Relaxed point defects in In2S2Se (Cc)

Each is one defect in a periodic cell, named by the atoms that it adds and removes. Nearby atoms may have rearranged, and its site needn't be the most stable one. Unless it was free, the lattice is the bulk crystal's, which may come from another functional.

One S vacancy (In24S23Se12), relaxed in r2SCAN:
59
Lattice="-12.3007 0 0.1721 30.7518 -10.7102 -0.4303 16.3938 0 12.2576" pbc="T T T"
In 22.358 -10.166 -0.257
In 16.402 -6.602 -0.147
Se -2.167 -0.421 0.15
In -1.995 -3.003 0.204
S 22.129 -10.289 2.228
S 12.387 -6.609 2.158
S 6.266 -2.823 2.263
In 22.479 -7.757 2.4
S 16.532 -6.652 2.351
S 10.397 -3.157 2.516
In 4.115 -4.07 2.642
Se 26.761 -10.31 2.688
Se 20.146 -6.653 2.718
In 14.403 -7.74 3.001
Se 1.718 -3.163 2.959
In -1.513 -0.567 3.033
In 8.198 -4.1 3.089
In 1.402 -0.535 3.141
S 22.649 -7.865 5.144
S 16.512 -4.322 5.197
S 26.758 -7.626 5.335
In 26.791 -10.201 5.476
In 20.493 -6.629 5.533
S 8.318 -4.077 5.599
In 14.376 -3.045 5.557
S 2.143 -0.5 5.607
S -1.851 -0.838 5.767
Se 18.168 -7.731 5.907
Se 5.942 -0.513 5.928
In 24.6 -6.589 5.953
Se 12.004 -4.042 5.957
In 30.842 -10.258 6.114
In 6.145 -3.069 6.195
S 39.069 -9.936 8.028
S 20.568 -6.334 8.29
S 14.498 -2.807 8.35
Se 34.559 -10.068 8.375
S 24.74 -6.589 8.484
S 18.542 -3.083 8.532
S 30.902 -10.214 8.606
In 30.771 -7.645 8.581
In 6.192 -0.527 8.716
Se 28.393 -6.643 8.843
In 12.345 -4.018 8.772
In 22.552 -7.518 9.074
Se 9.968 -3.028 9.135
In 16.39 -4.097 9.235
In 10.226 -0.483 9.372
In 34.713 -10.203 10.993
S 30.846 -7.843 11.286
S 34.928 -7.7 11.42
S 24.748 -4.179 11.357
S 6.127 -0.713 11.429
In 28.681 -6.629 11.699
S 16.52 -4.067 11.747
In 22.582 -2.988 11.806
S 10.224 -0.419 11.891
Se 26.287 -7.603 11.983
Se 20.223 -4.057 12.058
